Relaxed structures from a DFT study of one Cd atom on free-standing monolayer 1H-TaS2 with one Ta vacancy

They can include metastable forms and reference structures, such as a clean host or a free molecule. Learned potentials proposed many of the starting structures, and made any amorphous part.

A slab (CdS32Ta15), relaxed in rev-vdW-DF2:
48
Lattice="13.3021 0 0 -6.6511 11.52 0 0 0 17" pbc="T T F"
S 3.342 2.032 6.627
S -3.206 7.638 6.575
S 6.599 7.671 6.625
S -1.531 10.54 6.573
S 6.774 1.943 6.695
S 8.39 4.745 6.694
S 1.719 4.81 6.699
S 5.073 4.793 6.682
S 0.085 7.671 6.726
S 3.381 7.688 6.699
S -1.625 4.771 6.776
S -4.971 10.59 6.838
S 1.743 10.604 6.775
S 10.14 1.867 6.898
S 0.06 1.873 6.96
S 5.094 10.59 6.955
Ta 3.586 0.142 8.072
Ta 8.356 8.405 8.074
Ta 5.077 2.866 8.238
Ta 3.386 5.766 8.221
Ta 6.744 5.754 8.239
Ta -1.62 8.658 8.2
Ta 6.65 0.046 8.252
Ta 8.388 2.881 8.311
Ta 1.644 2.978 8.317
Ta 0.07 5.738 8.3
Ta -3.332 5.798 8.253
Ta 1.752 8.653 8.299
Ta 4.932 8.667 8.315
Ta -1.474 2.966 8.421
Ta 3.386 11.374 8.42
S -5.159 10.7 8.938
S 3.358 1.895 9.786
S 6.707 1.928 9.844
S 5.067 4.796 9.791
S 8.369 4.811 9.846
S 0.008 7.717 9.797
S 6.725 7.726 9.788
S -3.303 7.762 9.769
S -1.687 10.563 9.77
S 10.09 1.895 9.927
S 1.79 4.906 9.854
S -1.676 4.964 9.867
S 3.334 7.581 9.852
S 1.552 10.552 9.866
S 0.143 2.583 10.324
S 4.524 10.168 10.323
Cd 12.836 0.312 10.427

A slab (CdS32Ta15), relaxed in rev-vdW-DF2:
48
Lattice="13.3021 0 0 -6.6511 11.52 0 0 0 17" pbc="T T F"
S 3.398 1.859 6.636
S 9.908 1.853 6.647
S -1.682 4.892 6.577
S 1.674 4.9 6.59
S 6.651 1.965 6.688
S 5.028 4.861 6.691
S 8.269 4.874 6.711
S -0.001 7.726 6.734
S -1.662 10.575 6.709
S 1.658 10.578 6.709
S 0.005 1.899 6.849
S -3.373 7.699 6.781
S 3.362 7.701 6.784
S 6.649 7.817 6.913
S -5.036 10.617 6.97
S 5.032 10.605 6.977
Ta 1.885 3.008 8.088
Ta 11.429 3.008 8.087
Ta 6.651 0.025 8.232
Ta 4.987 2.945 8.248
Ta 8.299 2.939 8.248
Ta -0.012 5.75 8.208
Ta 3.341 5.709 8.263
Ta 9.978 5.716 8.263
Ta 6.625 5.779 8.323
Ta -1.69 8.677 8.306
Ta 1.677 8.679 8.309
Ta -3.276 11.435 8.325
Ta 3.282 11.43 8.328
Ta -4.864 8.746 8.425
Ta 4.859 8.719 8.435
S 0.006 1.675 8.949
S 3.29 1.936 9.799
S 10.013 1.936 9.79
S 6.651 1.959 9.804
S -1.621 4.749 9.787
S 1.614 4.758 9.777
S -0.003 7.637 9.805
S 4.98 4.807 9.869
S 8.316 4.824 9.85
S -3.23 7.561 9.876
S 3.216 7.562 9.878
S 6.652 7.76 9.935
S -1.547 10.583 9.86
S 1.54 10.586 9.864
S -4.383 10.325 10.329
S 4.376 10.324 10.333
Cd 6.647 10.934 10.423

A slab (CdS32Ta15), relaxed in rev-vdW-DF2:
48
Lattice="13.3021 0 0 -6.6511 11.52 0 0 0 17" pbc="T T F"
S 0 2.107 6.817
S -4.835 10.472 6.815
S 4.826 10.466 6.814
S 6.645 1.919 6.939
S -1.691 4.823 6.942
S 1.691 4.82 6.932
S 4.985 4.802 6.932
S 8.312 4.805 6.939
S 3.321 7.645 6.93
S -3.323 7.651 6.933
S -1.638 10.572 6.933
S 1.628 10.572 6.941
S 3.292 1.901 6.972
S 9.999 1.907 6.98
S -0.003 7.681 6.994
S 6.651 7.718 6.97
Cd 13.296 0.003 8.489
Ta -1.563 2.9 8.504
Ta 1.583 2.911 8.503
Ta 4.982 2.893 8.503
Ta 8.297 2.89 8.503
Ta 0.009 5.695 8.503
Ta -3.322 5.771 8.502
Ta 3.321 5.763 8.502
Ta 6.637 5.759 8.502
Ta -4.926 8.708 8.5
Ta -1.716 8.67 8.502
Ta 1.723 8.664 8.502
Ta 4.922 8.693 8.5
Ta -3.355 11.431 8.502
Ta 3.358 11.423 8.503
Ta -0.008 11.511 8.502
S 3.293 1.9 10.033
S 9.998 1.907 10.026
S -0.003 7.682 10.011
S 6.651 7.719 10.031
S 6.645 1.918 10.066
S -1.691 4.824 10.065
S 1.692 4.821 10.074
S 4.986 4.802 10.072
S 8.312 4.806 10.066
S 3.323 7.646 10.073
S -3.325 7.653 10.07
S -1.638 10.573 10.07
S 1.628 10.572 10.063
S 0.001 2.102 10.186
S -4.841 10.474 10.181
S 4.831 10.468 10.183

A slab (CdS32Ta15), relaxed in rev-vdW-DF2:
48
Lattice="13.3021 0 0 -6.6511 11.52 0 0 0 17" pbc="T T F"
S 0.001 2.079 6.813
S -4.852 10.471 6.822
S 4.843 10.464 6.814
S 6.644 1.906 6.92
S -1.692 4.814 6.921
S 1.691 4.809 6.914
S 4.986 4.791 6.914
S 8.312 4.797 6.92
S -3.327 7.644 6.919
S 3.323 7.636 6.915
S -1.64 10.563 6.919
S 1.627 10.563 6.922
S 3.291 1.888 6.957
S 9.999 1.897 6.957
S -0.005 7.672 6.976
S 6.652 7.71 6.959
Ta -1.563 2.889 8.478
Ta 1.584 2.9 8.486
Ta 4.982 2.883 8.484
Ta 8.296 2.879 8.481
Ta 0.009 5.685 8.483
Ta 6.635 5.747 8.485
Ta -3.321 5.761 8.485
Ta 3.322 5.751 8.484
Ta -4.926 8.699 8.492
Ta -1.716 8.66 8.488
Ta 1.723 8.654 8.484
Ta 4.922 8.682 8.489
Ta -3.354 11.421 8.49
Ta 3.358 11.413 8.479
Ta -0.008 11.499 8.486
Cd 6.646 11.512 8.56
S 3.293 1.891 10.018
S 6.646 1.908 10.047
S 9.999 1.897 10.003
S -1.689 4.812 10.045
S 8.313 4.794 10.047
S -0.001 7.67 9.993
S 6.651 7.705 10.019
S 1.63 10.561 10.045
S 1.691 4.812 10.055
S 4.985 4.791 10.055
S -3.321 7.638 10.057
S 3.319 7.633 10.056
S -1.635 10.561 10.057
S 0 2.11 10.181
S 4.814 10.449 10.183
S -4.824 10.454 10.187
